Relaxed structures from a DFT study of gaseous GeCl3(NMe2); name: trichloro(dimethylamino)germane

They can include metastable forms and fragments. An ion may have rearranged or come apart. Learned potentials proposed many of the starting structures.

The cation of GeCl3(NMe2) (2 C, 3 Cl, 1 Ge, 6 H and 1 N atoms, charge +1, doublet), relaxed in ωB97X-D3(BJ):
13
pbc="F F F"
Ge -0.936 0.829 1.243
Cl 0.186 0.502 2.968
Cl -2.807 -0.082 1.244
Cl -0.936 2.807 0.589
C 1.448 0.311 -0.371
N 0.086 -0.091 -0.129
C -0.481 -1.161 -0.906
H 1.547 0.612 -1.431
H 2.109 -0.561 -0.214
H 1.744 1.136 0.288
H -1.376 -0.786 -1.434
H 0.249 -1.561 -1.622
H -0.833 -1.956 -0.224

The anion of GeCl3(NMe2) (2 C, 3 Cl, 1 Ge, 6 H and 1 N atoms, charge -1, doublet), relaxed in ωB97X-D3(BJ):
13
pbc="F F F"
Ge -1.034 0.723 1.159
Cl 0.439 -0.077 2.875
Cl -3.2 0.702 0.179
Cl -0.497 2.884 1.147
C 1.331 0.347 -0.364
N -0.1 0.118 -0.332
C -0.451 -1.215 -0.777
H 1.696 0.271 -1.408
H 1.899 -0.379 0.253
H 1.563 1.357 0.003
H -1.542 -1.353 -0.735
H -0.134 -1.361 -1.828
H 0.029 -2.016 -0.172
